Relaxed surfaces of GaPO4 (Cmcm)

Miller indices refer to the conventional cell with roughly a = 5.2 Å, b = 7.8 Å, c = 6.1 Å. A slab's termination, or an adsorbate's site, needn't be the most stable one. Unless it was free, the lattice is the bulk crystal's, which may come from another functional.

A (112) slab (10 Ga, 40 O and 10 P atoms), relaxed in r2SCAN:
60
Lattice="4.6316 0 0 -1.1869 10.6043 0 0 0 25.6728" pbc="T T F"
O 3.385 3.368 6.618
O 0.34 1.3 6.837
O 3.19 6.27 7.234
O -0.696 8.701 7.203
P -0.119 2.683 7.405
O 0.956 3.76 7.476
Ga 2.521 4.625 7.729
Ga -1.1 10.365 7.85
P -0.763 7.392 8.052
O 0.654 6.955 8.426
O 1.797 10.13 8.473
O 3.903 2.365 8.77
O 3.109 7.741 9.334
O 0.902 0.141 9.566
O 2.367 5.038 9.65
P 1.205 10.311 9.876
O 1.534 2.742 10.049
Ga 1.557 7.119 10.091
Ga -0.047 1.815 10.436
O 3.069 0.737 10.732
P 2.232 3.889 10.723
O 1.16 9.004 10.71
O 3.685 3.479 11.139
O 0.155 6.435 11.084
O 1.525 4.376 11.961
O 2.663 7.291 12.092
O 0.539 1.695 12.354
P -0.513 6.836 12.386
O 3.241 9.936 12.518
Ga 0 3.632 12.836
Ga 1.722 8.934 12.836
O 0.203 7.931 13.155
P 0.513 0.427 13.287
O -0.539 5.568 13.319
O 0.782 10.576 13.58
O 3.106 2.887 13.712
O 0.946 3.784 14.534
O 4.477 0.828 14.588
O 1.562 6.526 14.941
P 2.399 3.374 14.95
O 2.285 8.863 14.962
Ga 0.047 5.448 15.236
Ga 3.074 0.144 15.582
O 3.097 4.521 15.624
P 2.24 7.556 15.797
O 2.265 2.225 16.022
O 3.73 7.122 16.107
O 0.336 10.127 16.339
O 0.729 4.898 16.903
O 3.977 0.308 17.246
O 1.648 7.737 17.2
P -0.424 10.475 17.621
Ga -0.087 7.502 17.822
Ga 2.111 2.638 17.944
O 3.675 3.503 18.197
P 0.119 4.58 18.268
O 1.441 0.993 18.439
O -0.491 9.166 18.47
O -0.34 5.963 18.836
O 1.246 3.895 19.054
